Relaxed structures: Mo6AlSi

In Mo6AlSi, every Al atom was replaced by In or Sn. Each began in the structure of Mo6AlSi, and the atoms and the lattice relaxed within its symmetry.

Mo6AlSi (P4/mmm), relaxed in r2SCAN (our DFT code):
{"group": "P4/mmm", "cell": {"a": 3.84, "c": 8.208}, "sites": [["Al", "1c", 0.5, 0.5, 0], ["Mo", "1a", 0, 0, 0], ["Mo", "1b", 0, 0, 0.5], ["Mo", "4i", 0, 0.5, 0.2538], ["Si", "1d", 0.5, 0.5, 0.5]]}

Mo6AlSi (P4/mmm), relaxed in MS0 (VASP):
{"group": "P4/mmm", "cell": {"a": 3.841, "c": 8.177}, "sites": [["Al", "1c", 0.5, 0.5, 0], ["Mo", "1a", 0, 0, 0], ["Mo", "1b", 0, 0, 0.5], ["Mo", "4i", 0, 0.5, 0.2539], ["Si", "1d", 0.5, 0.5, 0.5]]}

Mo6InSi (P4/mmm), relaxed in PBEsol (our DFT code):
{"group": "P4/mmm", "cell": {"a": 4.321, "c": 6.592}, "sites": [["In", "1c", 0.5, 0.5, 0], ["Mo", "1a", 0, 0, 0], ["Mo", "1b", 0, 0, 0.5], ["Mo", "4i", 0, 0.5, 0.2695], ["Si", "1d", 0.5, 0.5, 0.5]]}

Mo6InSi (P4/mmm), relaxed in MS0 (VASP):
{"group": "P4/mmm", "cell": {"a": 4.339, "c": 6.621}, "sites": [["In", "1c", 0.5, 0.5, 0], ["Mo", "1a", 0, 0, 0], ["Mo", "1b", 0, 0, 0.5], ["Mo", "4i", 0, 0.5, 0.2685], ["Si", "1d", 0.5, 0.5, 0.5]]}

Mo6SnSi (P4/mmm), relaxed in PBEsol (our DFT code):
{"group": "P4/mmm", "cell": {"a": 4.337, "c": 6.556}, "sites": [["Mo", "1a", 0, 0, 0], ["Mo", "1b", 0, 0, 0.5], ["Mo", "4i", 0, 0.5, 0.269], ["Si", "1d", 0.5, 0.5, 0.5], ["Sn", "1c", 0.5, 0.5, 0]]}

Mo6SnSi (P4/mmm), relaxed in MS0 (VASP):
{"group": "P4/mmm", "cell": {"a": 4.359, "c": 6.559}, "sites": [["Mo", "1a", 0, 0, 0], ["Mo", "1b", 0, 0, 0.5], ["Mo", "4i", 0, 0.5, 0.2677], ["Si", "1d", 0.5, 0.5, 0.5], ["Sn", "1c", 0.5, 0.5, 0]]}

Mo6InSi (P4/mmm), held on the lattice of Mo6AlSi, relaxed in r2SCAN (our DFT code):
{"group": "P4/mmm", "cell": {"a": 3.84, "c": 8.208}, "sites": [["In", "1c", 0.5, 0.5, 0], ["Mo", "1a", 0, 0, 0], ["Mo", "1b", 0, 0, 0.5], ["Mo", "4i", 0, 0.5, 0.2591], ["Si", "1d", 0.5, 0.5, 0.5]]}

Mo6InSi (P4/mmm), held on the lattice of Mo6AlSi, relaxed in PBEsol (our DFT code):
{"group": "P4/mmm", "cell": {"a": 3.842, "c": 8.057}, "sites": [["In", "1c", 0.5, 0.5, 0], ["Mo", "1a", 0, 0, 0], ["Mo", "1b", 0, 0, 0.5], ["Mo", "4i", 0, 0.5, 0.2593], ["Si", "1d", 0.5, 0.5, 0.5]]}

Mo6InSi (P4/mmm), held on the lattice of Mo6AlSi, relaxed in MS0 (VASP):
{"group": "P4/mmm", "cell": {"a": 3.84, "c": 8.18}, "sites": [["In", "1c", 0.5, 0.5, 0], ["Mo", "1a", 0, 0, 0], ["Mo", "1b", 0, 0, 0.5], ["Mo", "4i", 0, 0.5, 0.2582], ["Si", "1d", 0.5, 0.5, 0.5]]}
